Relaxed structures: MgPdAu6

Films of MgPdAu6 with (100) faces were cut to different thicknesses. Each has the bulk's composition, and bare surfaces. Indices refer to the conventional cell of the ordered crystal (I4/mmm). On the tetragonal axes of the simpler crystal in which Mg and Pd aren't told apart, (100) is of the type {110}. The in-plane lattice was held at the bulk's, and all atoms relaxed.

MgPdAu6 (I4/mmm), relaxed in PBEsol:
{"group": "I4/mmm", "cell": {"a": 3.999, "c": 16.596}, "sites": [["Au", "4e", 0, 0, 0.2533], ["Au", "8g", 0, 0.5, 0.121], ["Mg", "2a", 0, 0, 0], ["Pd", "2b", 0, 0, 0.5]]}

The (100) surface of MgPdAu6 (I4/mmm), 4.0 Å film, relaxed in r2SCAN:
16
Lattice="16.7126 0 0 0 4.0383 0 0 0 14.9995" pbc="T T F"
Au 6.188 0 6.458
Au 10.525 0 6.458
Au 4.127 2.019 6.454
Mg 8.356 2.019 6.484
Au 12.585 2.019 6.454
Au 2.02 0 6.557
Au 14.692 0 6.557
Pd 0 2.019 6.8
Pd 8.356 0 8.199
Au 6.336 2.019 8.443
Au 10.376 2.019 8.443
Mg 0 0 8.516
Au 4.229 0 8.545
Au 12.483 0 8.545
Au 2.169 2.019 8.541
Au 14.544 2.019 8.541

The (100) surface of MgPdAu6 (I4/mmm), 4.0 Å film, relaxed in PBEsol:
16
Lattice="16.5968 0 0 0 3.9992 0 0 0 14.9995" pbc="T T F"
Mg 8.298 2 6.427
Au 6.115 0 6.45
Au 10.482 0 6.45
Au 4.093 2 6.461
Au 12.504 2 6.461
Au 2.011 0 6.595
Au 14.586 0 6.595
Pd 0 2 6.84
Pd 8.298 0 8.159
Au 6.288 2 8.405
Au 10.309 2 8.405
Au 4.206 0 8.538
Au 12.391 0 8.538
Au 2.183 2 8.549
Au 14.414 2 8.549
Mg 0 0 8.572

The (100) surface of MgPdAu6 (I4/mmm), 6.0 Å film, relaxed in r2SCAN:
24
Lattice="16.7126 0 0 0 4.0383 0 0 0 16.999" pbc="T T F"
Au 2.007 0 6.477
Au 6.243 0 6.536
Au 10.47 0 6.536
Au 14.706 0 6.477
Au 4.134 2.019 6.484
Au 12.579 2.019 6.484
Pd 0 2.019 6.586
Mg 8.356 2.019 6.552
Mg 0 0 8.499
Au 4.126 0 8.499
Pd 8.356 0 8.499
Au 12.587 0 8.499
Au 2.031 2.019 8.499
Au 6.329 2.019 8.499
Au 10.384 2.019 8.499
Au 14.682 2.019 8.499
Pd 0 2.019 10.413
Mg 8.356 2.019 10.447
Au 2.007 0 10.522
Au 6.243 0 10.463
Au 10.47 0 10.463
Au 14.706 0 10.522
Au 4.134 2.019 10.515
Au 12.579 2.019 10.515

The (100) surface of MgPdAu6 (I4/mmm), 6.0 Å film, relaxed in PBEsol:
24
Lattice="16.5968 0 0 0 3.9992 0 0 0 16.999" pbc="T T F"
Au 2.004 0 6.494
Au 14.592 0 6.494
Au 4.101 2 6.497
Au 12.496 2 6.497
Au 6.171 0 6.563
Au 10.426 0 6.563
Pd 0 2 6.597
Mg 8.298 2 6.554
Mg 0 0 8.499
Au 4.085 0 8.499
Pd 8.298 0 8.499
Au 12.512 0 8.499
Au 2.023 2 8.499
Au 6.269 2 8.499
Au 10.328 2 8.499
Au 14.574 2 8.499
Au 6.171 0 10.436
Au 10.426 0 10.436
Pd 0 2 10.402
Mg 8.298 2 10.445
Au 2.004 0 10.505
Au 14.592 0 10.505
Au 4.101 2 10.502
Au 12.496 2 10.502

The (100) surface of MgPdAu6 (I4/mmm), 8.0 Å film, relaxed in r2SCAN:
32
Lattice="16.7126 0 0 0 4.0383 0 0 0 18.9985" pbc="T T F"
Au 2.032 0 6.535
Au 6.224 0 6.474
Au 10.489 0 6.474
Au 14.681 0 6.535
Au 4.112 2.019 6.481
Mg 8.356 2.019 6.485
Au 12.6 2.019 6.481
Pd 0 2.019 6.622
Pd 8.356 0 8.363
Au 6.36 2.019 8.444
Au 10.352 2.019 8.444
Mg 0 0 8.505
Au 4.195 0 8.514
Au 12.517 0 8.514
Au 2.001 2.019 8.535
Au 14.712 2.019 8.535
Au 6.356 0 10.463
Au 10.357 0 10.463
Au 4.161 2.019 10.485
Mg 8.356 2.019 10.493
Au 12.552 2.019 10.485
Au 1.996 0 10.555
Au 14.717 0 10.555
Pd 0 2.019 10.636
Pd 8.356 0 12.376
Mg 0 0 12.513
Au 4.244 0 12.517
Au 12.468 0 12.517
Au 2.132 2.019 12.524
Au 6.324 2.019 12.464
Au 10.388 2.019 12.464
Au 14.58 2.019 12.524

The (100) surface of MgPdAu6 (I4/mmm), 8.0 Å film, relaxed in PBEsol:
32
Lattice="16.5968 0 0 0 3.9992 0 0 0 18.9985" pbc="T T F"
Au 6.152 0 6.498
Au 10.445 0 6.498
Au 4.077 2 6.5
Mg 8.298 2 6.475
Au 12.52 2 6.5
Au 2.024 0 6.567
Au 14.573 0 6.567
Pd 0 2 6.662
Pd 8.298 0 8.366
Au 6.301 2 8.439
Au 10.296 2 8.439
Mg 0 0 8.538
Au 4.155 0 8.519
Au 12.442 0 8.519
Au 2.005 2 8.553
Au 14.592 2 8.553
Au 6.293 0 10.446
Au 10.304 0 10.446
Au 4.144 2 10.48
Mg 8.298 2 10.46
Au 12.453 2 10.48
Au 1.998 0 10.559
Au 14.599 0 10.559
Pd 0 2 10.633
Pd 8.298 0 12.336
Au 6.275 2 12.432
Au 10.322 2 12.432
Mg 0 0 12.524
Au 4.222 0 12.498
Au 12.375 0 12.498
Au 2.146 2 12.501
Au 14.45 2 12.501

The (100) surface of MgPdAu6 (I4/mmm), 10.0 Å film, relaxed in r2SCAN:
40
Lattice="16.7126 0 0 0 4.0383 0 0 0 20.998" pbc="T T F"
Au 2.046 0 6.477
Au 6.238 0 6.515
Au 10.475 0 6.515
Au 14.667 0 6.477
Pd 0 2.019 6.544
Au 4.14 2.019 6.486
Mg 8.356 2.019 6.53
Au 12.572 2.019 6.486
Mg 0 0 8.411
Pd 8.356 0 8.408
Au 4.184 0 8.517
Au 12.528 0 8.517
Au 2.007 2.019 8.474
Au 6.343 2.019 8.496
Au 10.37 2.019 8.496
Au 14.705 2.019 8.474
Au 1.955 0 10.499
Au 6.375 0 10.499
Au 10.338 0 10.499
Au 14.758 0 10.499
Pd 0 2.019 10.499
Au 4.115 2.019 10.499
Mg 8.356 2.019 10.499
Au 12.597 2.019 10.499
Au 4.184 0 12.481
Au 12.528 0 12.481
Au 2.007 2.019 12.524
Au 6.343 2.019 12.502
Au 10.37 2.019 12.502
Au 14.705 2.019 12.524
Mg 0 0 12.587
Pd 8.356 0 12.59
Au 2.046 0 14.521
Au 6.238 0 14.483
Au 10.475 0 14.483
Au 14.667 0 14.521
Pd 0 2.019 14.454
Au 4.14 2.019 14.512
Mg 8.356 2.019 14.468
Au 12.572 2.019 14.512

The (100) surface of MgPdAu6 (I4/mmm), 10.0 Å film, relaxed in PBEsol:
40
Lattice="16.5968 0 0 0 3.9992 0 0 0 20.998" pbc="T T F"
Au 2.042 0 6.515
Au 14.555 0 6.515
Au 4.109 2 6.515
Mg 8.298 2 6.543
Au 12.488 2 6.515
Au 6.174 0 6.556
Au 10.423 0 6.556
Pd 0 2 6.586
Mg 0 0 8.443
Pd 8.298 0 8.434
Au 4.149 0 8.529
Au 12.448 0 8.529
Au 2.011 2 8.493
Au 6.284 2 8.51
Au 10.312 2 8.51
Au 14.586 2 8.493
Au 1.962 0 10.499
Au 6.308 0 10.499
Au 10.289 0 10.499
Au 14.634 0 10.499
Pd 0 2 10.499
Au 4.094 2 10.499
Mg 8.298 2 10.499
Au 12.503 2 10.499
Au 4.149 0 12.469
Au 12.448 0 12.469
Au 2.011 2 12.505
Au 6.284 2 12.488
Au 10.312 2 12.488
Au 14.586 2 12.505
Mg 0 0 12.555
Pd 8.298 0 12.564
Au 6.174 0 14.442
Au 10.423 0 14.442
Pd 0 2 14.412
Au 2.042 0 14.483
Au 14.555 0 14.483
Au 4.109 2 14.483
Mg 8.298 2 14.455
Au 12.488 2 14.483
